Relaxed point defects in CaSi2O5 (C2/c)

Each is one defect in a periodic cell, named by the atoms that it adds and removes. Nearby atoms may have rearranged, and its site needn't be the most stable one. Unless it was free, the lattice is the bulk crystal's, which may come from another functional.

One interstitial H atom (Ca4HO20Si8, net moment 1 μB), relaxed in r2SCAN with the lattice free:
33
Lattice="-6.5999 -0.197 -0.1375 0.6197 -4.1087 5.9804 1.5008 0.2349 12.0966" pbc="T T T"
O -3.912 -0.614 1.45
O 0.148 -0.594 2.348
Si -4.946 -0.241 2.718
O -4.362 -1.79 3.452
Si -5.283 -2.733 4.433
Ca -2.079 -1.303 4.414
O -4.369 -3.727 5.329
O 0.315 -1.573 5.439
Si -2.647 -4.176 5.899
Si -5.824 -0.083 5.865
O -4.128 -0.635 6.176
O -2.383 -2.498 6.542
Si -3.561 -1.67 7.301
Ca -0.286 -2.579 7.632
O 0.342 -0.331 7.621
O -4.544 -2.704 8.066
O -2.996 -0.683 8.462
H -1.718 -0.417 8.66
O -1.694 -3.289 9.451
O 0.097 -1.391 9.846
O -4.656 -3.73 10.233
Ca -4.202 -1.471 10.303
Si -0.961 -2.401 10.561
O -2.052 -1.504 11.405
O -0.288 -3.44 11.64
O -4.766 -2.46 12.426
O -0.079 -0.29 12.581
Ca -2.43 -2.678 13.44
Si 0.8 -1.337 13.44
O -0.128 -2.269 14.398
Si 0.422 -3.85 15.146
O -4.65 -3.471 15.554
O -0.5 -3.37 16.515
